Relaxed surfaces of ZnAl2Li3 (I41/amd)

Miller indices refer to the conventional cell with roughly a = 4.4 Å, c = 18.7 Å. A slab's termination, or an adsorbate's site, needn't be the most stable one. Unless it was free, the lattice is the bulk crystal's, which may come from another functional.

A (103) slab (12 Al, 18 Li and 6 Zn atoms), relaxed in r2SCAN:
36
Lattice="4.4029 0 0 -2.2015 11.4405 0 0 0 24.0096" pbc="T T F"
Li 0 5.11 6.866
Li 2.201 1.242 7.026
Li 2.201 8.932 7.077
Al 2.201 6.333 8.035
Al 0 2.589 8.051
Zn 0 10.179 8.252
Zn 2.201 3.816 8.527
Al 0 0.018 8.636
Al 0 7.636 8.699
Li 0 5.036 9.637
Li 2.201 1.34 9.74
Li 2.201 8.907 9.716
Li 0 2.545 10.731
Li 2.201 6.428 10.725
Li 0 10.083 10.76
Al 0 0.007 11.549
Al 2.201 3.812 11.567
Zn 0 7.619 11.615
Zn 2.201 1.284 12.395
Al 0 5.091 12.442
Al 2.201 8.896 12.461
Li 0 10.26 13.249
Li 0 2.475 13.284
Li 2.201 6.358 13.278
Li 0 7.563 14.27
Li 2.201 11.436 14.293
Li 2.201 3.867 14.372
Al 2.201 1.267 15.311
Al 2.201 8.884 15.374
Zn 0 5.087 15.483
Zn 0 10.164 15.757
Al 0 2.57 15.974
Al 2.201 6.314 15.959
Li 2.201 11.411 16.933
Li 0 7.661 16.984
Li 2.201 3.793 17.144

A (101) slab (12 Al, 18 Li and 6 Zn atoms), relaxed in r2SCAN:
36
Lattice="4.4029 0 0 -2.2015 9.5976 0 0 0 26.5345" pbc="T T F"
Li 0.003 3.083 7.05
Zn 2.205 4.744 7.694
Al 0.003 5.982 7.668
Li 0.003 9.29 7.887
Li 2.205 7.541 8.155
Al 0.003 0.953 8.914
Al 2.204 2.47 8.979
Li 0.003 4.008 9.559
Li 2.205 5.578 10.101
Al 0.004 7.157 10.084
Zn 2.204 8.57 10.637
Li 2.203 0.462 10.823
Li 0.002 2.071 11.387
Zn 2.204 3.517 11.624
Al 0.001 5.038 12.027
Li 2.201 6.647 12.474
Li 0.001 8.091 12.635
Al 2.202 9.574 13.127
Al 2.201 1.54 13.407
Li -0.001 3.023 13.899
Li 2.202 4.467 14.061
Al -0.001 6.076 14.508
Zn 2.198 7.597 14.91
Li -0.002 9.043 15.148
Li -0.002 1.055 15.711
Zn 2.199 2.544 15.897
Li 2.198 5.536 16.433
Al -0.004 3.957 16.451
Li -0.003 7.107 16.975
Al 2.198 0.564 17.62
Al 2.199 8.644 17.556
Li 2.198 3.573 18.38
Li -0.003 1.824 18.648
Zn 2.198 6.37 18.84
Al -0.003 5.132 18.867
Li -0.003 8.031 19.484

A (100) slab (20 Al, 30 Li and 10 Zn atoms), relaxed in r2SCAN:
60
Lattice="4.4029 0 0 0 18.6833 0 0 0 22.8658" pbc="T T F"
Li 0 9.435 6.727
Li 2.201 13.919 6.727
Li 2.201 1.301 7.033
Li 0 3.37 7.033
Al 0 6.186 7.026
Al 2.201 17.168 7.026
Li 2.201 7.789 7.09
Al 2.201 10.974 7.105
Al 0 12.381 7.105
Li 0 15.565 7.09
Zn 2.201 4.965 7.253
Zn 0 18.389 7.253
Al 0 1.536 9.138
Al 2.201 3.135 9.138
Al 0 7.849 9.14
Al 2.201 15.505 9.14
Zn 2.201 9.363 9.224
Zn 0 13.991 9.224
Li 0 4.709 9.313
Li 0 10.804 9.259
Li 2.201 12.55 9.259
Li 2.201 18.645 9.313
Li 2.201 6.282 9.43
Li 0 17.072 9.43
Zn 0 0.009 11.433
Li 2.201 1.532 11.433
Li 0 3.139 11.433
Zn 2.201 4.662 11.433
Al 0 6.283 11.433
Li 2.201 7.942 11.433
Li 0 9.328 11.433
Al 2.201 10.889 11.433
Al 0 12.466 11.433
Li 2.201 14.026 11.433
Li 0 15.412 11.433
Al 2.201 17.071 11.433
Li 2.201 6.282 13.436
Li 0 17.072 13.436
Li 0 4.709 13.553
Zn 2.201 9.363 13.641
Li 0 10.804 13.607
Li 2.201 12.55 13.607
Zn 0 13.991 13.641
Li 2.201 18.645 13.553
Al 0 1.536 13.728
Al 2.201 3.135 13.728
Al 0 7.849 13.726
Al 2.201 15.505 13.726
Zn 2.201 4.965 15.613
Zn 0 18.389 15.613
Li 2.201 1.301 15.833
Li 0 3.37 15.833
Al 0 6.186 15.84
Li 2.201 7.789 15.775
Al 2.201 10.974 15.761
Al 0 12.381 15.761
Li 0 15.565 15.775
Al 2.201 17.168 15.84
Li 0 9.435 16.138
Li 2.201 13.919 16.138

A (116) slab (20 Al, 30 Li and 10 Zn atoms), relaxed in r2SCAN:
60
Lattice="6.2267 0 0 0 13.2099 0 0 0 22.9436" pbc="T T F"
Li 2.963 0.007 6.965
Li 4.798 2.136 6.996
Li 4.821 6.612 6.965
Li 2.985 8.741 6.996
Al 1.436 2.192 7.073
Al 0.08 4.398 7.136
Li 3.044 4.416 7.059
Al 0.121 8.797 7.073
Al 1.477 11.003 7.136
Li 4.74 11.021 7.059
Zn 1.355 6.581 7.3
Zn 0.201 13.186 7.3
Al 3.098 2.213 9.204
Zn 4.669 4.367 9.212
Al 3.147 6.584 9.193
Al 4.685 8.818 9.204
Zn 3.115 10.972 9.212
Al 4.636 13.189 9.193
Li 1.569 4.401 9.341
Li 6.215 11.006 9.341
Li 0.004 2.22 9.381
Li 6.118 6.544 9.401
Li 1.552 8.825 9.381
Li 1.665 13.149 9.401
Li 3.165 4.372 11.381
Li 4.618 10.977 11.381
Al 6.207 0.021 11.473
Zn 1.594 2.202 11.472
Li 4.613 2.202 11.472
Al 6.207 4.384 11.471
Al 1.576 6.626 11.473
Li 3.171 8.807 11.472
Zn 6.19 8.807 11.472
Al 1.576 10.989 11.471
Li 3.165 0.033 11.562
Li 4.618 6.638 11.562
Li 1.665 4.466 13.542
Li 6.118 11.071 13.542
Li 1.569 0.004 13.602
Li 0.004 2.185 13.563
Li 6.215 6.609 13.602
Li 1.552 8.79 13.563
Zn 4.669 0.038 13.732
Al 3.098 2.191 13.74
Zn 3.115 6.643 13.732
Al 4.685 8.796 13.74
Al 4.636 4.426 13.75
Al 3.147 11.031 13.75
Zn 0.201 4.428 15.643
Zn 1.355 11.033 15.643
Al 0.08 0.007 15.807
Al 1.477 6.612 15.807
Al 1.436 2.213 15.87
Li 4.798 2.269 15.947
Li 4.74 6.594 15.884
Al 0.121 8.818 15.87
Li 2.985 8.874 15.947
Li 3.044 13.199 15.884
Li 2.963 4.398 15.979
Li 4.821 11.003 15.979
